Relaxed crystal structures

SrPtZn4 (P-6m2), relaxed in r2SCAN:
{"group": "P-6m2", "cell": {"a": 5.477, "c": 4.225}, "sites": [["Sr", "1a", 0, 0, 0], ["Pt", "1c", "1/3", "2/3", 0], ["Zn", "1e", "2/3", "1/3", 0], ["Zn", "3k", 0.4988, 0.5012, 0.5]]}

PdPtZn2 (P4/mmm), relaxed in r2SCAN:
{"group": "P4/mmm", "cell": {"a": 4.06, "c": 3.406}, "sites": [["Pt", "1a", 0, 0, 0], ["Pd", "1c", 0.5, 0.5, 0], ["Zn", "2e", 0, 0.5, 0.5]]}

RhPtZn2 (Fm-3m), relaxed in r2SCAN:
{"group": "Fm-3m", "cell": {"a": 6.019}, "sites": [["Pt", "4a", 0, 0, 0], ["Rh", "4b", 0.5, 0.5, 0.5], ["Zn", "8c", 0.25, 0.25, 0.25]]}

PdPtZn2 (I4/mmm), relaxed in r2SCAN:
{"group": "I4/mmm", "cell": {"a": 4.073, "c": 6.765}, "sites": [["Pd", "2a", 0, 0, 0], ["Pt", "2b", 0, 0, 0.5], ["Zn", "4d", 0, 0.5, 0.25]]}

PdPtZn2 (I4/mmm), relaxed in BEEF-vdW:
{"group": "I4/mmm", "cell": {"a": 4.143, "c": 6.912}, "sites": [["Pd", "2a", 0, 0, 0], ["Pt", "2b", 0, 0, 0.5], ["Zn", "4d", 0, 0.5, 0.25]]}

RhPt3Zn4 (P4/mmm), relaxed in r2SCAN:
{"group": "P4/mmm", "cell": {"a": 4.284, "c": 6.039}, "sites": [["Rh", "1a", 0, 0, 0], ["Pt", "1c", 0.5, 0.5, 0], ["Pt", "1b", 0, 0, 0.5], ["Pt", "1d", 0.5, 0.5, 0.5], ["Zn", "4i", 0, 0.5, 0.2457]]}

PdPtZn2 (P4/mmm), relaxed in r2SCAN:
{"group": "P4/mmm", "cell": {"a": 2.875, "c": 6.785}, "sites": [["Pt", "1a", 0, 0, 0], ["Pd", "1b", 0, 0, 0.5], ["Zn", "2h", 0.5, 0.5, 0.2516]]}

PdPtZn2 (I4/mmm), relaxed in r2SCAN:
{"group": "I4/mmm", "cell": {"a": 4.386, "c": 5.833}, "sites": [["Pd", "2a", 0, 0, 0], ["Pt", "2b", 0, 0, 0.5], ["Zn", "4d", 0, 0.5, 0.25]]}
